Relaxed structures: KNaPdSe2

Films of KNaPdSe2 with (110) faces were cut to different thicknesses. Each has the bulk's composition, and bare surfaces. Indices refer to the conventional cell of the ordered crystal (Cmc21). The in-plane lattice was held at the bulk's, and all atoms relaxed.

The (110) surface of KNaPdSe2 (Cmc21), 3.6 Å film, relaxed in PBEsol:
10
Lattice="5.9901 0 0 0 11.5135 0 0 0 15.6031" pbc="T T F"
K 3.291 11.181 5.811
Se 0.218 0.325 6.559
Na 5.287 7.693 7.352
Se 4.845 2.239 7.622
Pd 1.063 9.965 7.671
Pd 0.113 4.208 7.932
Se 2.321 7.996 7.981
Na 1.878 1.937 8.251
Se 0.957 6.082 9.045
K 3.874 5.424 9.792

The (110) surface of KNaPdSe2 (Cmc21), 7.1 Å film, relaxed in PBEsol:
20
Lattice="5.9901 0 0 0 11.5135 0 0 0 19.1669" pbc="T T F"
K 4.192 11.377 6.473
Pd 4.515 3.824 6.747
Na 0.44 8.283 7.504
Se 3.502 8.359 7.532
Se 1.201 11.131 7.504
Se 0.252 5.068 7.771
Na 1.257 2.371 7.969
Se 4.25 2.647 8.821
K 3.04 5.63 9.072
Pd 2.579 9.875 9.163
Pd 5.762 4.118 10.004
K 5.301 11.386 10.095
Se 4.091 8.404 10.346
Na 1.094 8.128 11.198
Se 2.099 10.825 11.396
Se 4.839 2.603 11.635
Na 1.911 2.527 11.662
Se 1.15 5.374 11.663
Pd 3.826 9.58 12.419
K 4.149 5.62 12.693

The (110) surface of KNaPdSe2 (Cmc21), 10.7 Å film, relaxed in PBEsol:
30
Lattice="5.9901 0 0 0 11.5135 0 0 0 22.7306" pbc="T T F"
K 4.191 11.37 6.477
Pd 4.653 3.728 6.76
Se 3.06 8.458 7.184
Se 1.212 11.028 7.627
Na 0.041 8.27 7.721
Na 1.28 2.37 7.882
Se 0.2 5.095 7.919
Se 4.15 2.495 8.702
K 3.138 5.794 8.896
Pd 2.651 9.766 9.164
Pd 5.71 3.892 10.025
K 5.379 11.466 10.224
Se 4.168 8.428 10.578
Se 2.354 11.04 11.271
Na 2.427 2.526 11.358
Na 1.099 8.283 11.373
Se 1.172 5.283 11.46
Se 5.349 2.671 12.153
K 4.138 5.71 12.507
Pd 3.806 9.649 12.705
Pd 0.876 4.009 13.567
K 0.389 0.037 13.834
Se 5.367 8.251 14.029
Na 2.247 8.127 14.848
Se 3.327 10.852 14.811
Na 3.486 2.514 15.01
Se 2.315 5.271 15.103
Se 0.466 2.701 15.546
Pd 4.864 9.485 15.971
K 5.326 5.613 16.254

The (110) surface of KNaPdSe2 (Cmc21), 14.3 Å film, relaxed in PBEsol:
40
Lattice="5.9901 0 0 0 11.5135 0 0 0 26.2944" pbc="T T F"
K 4.153 11.294 6.442
Pd 4.594 3.866 6.751
Se 3.02 8.352 7.136
Na 0.028 8.228 7.633
Se 1.181 11.013 7.591
Na 1.258 2.332 7.845
Se 0.253 5.072 7.936
Se 4.172 2.52 8.641
K 3.164 5.808 8.97
Pd 2.621 9.704 9.111
Pd 5.747 3.868 10.048
K 5.373 11.459 10.164
Se 4.116 8.413 10.611
Se 2.352 11.036 11.194
Na 2.47 2.515 11.275
Na 1.06 8.285 11.439
Se 1.218 5.208 11.501
Se 5.36 2.652 12.16
K 4.203 5.799 12.551
Pd 3.804 9.709 12.678
Pd 0.898 3.952 13.617
K 0.499 0.042 13.743
Se 5.332 8.409 14.134
Se 3.484 10.965 14.793
Na 3.642 2.528 14.855
Na 2.232 8.271 15.02
Se 2.35 5.279 15.101
Se 0.586 2.656 15.684
K 5.319 5.702 16.13
Pd 4.945 9.625 16.247
Pd 2.081 3.947 17.183
K 1.538 0.051 17.325
Se 0.531 8.277 17.653
Na 3.445 8.089 18.45
Se 4.45 10.828 18.359
Na 4.674 2.471 18.662
Se 3.521 5.256 18.703
Se 1.683 2.595 19.158
Pd 0.108 9.623 19.544
K 0.549 5.537 19.852
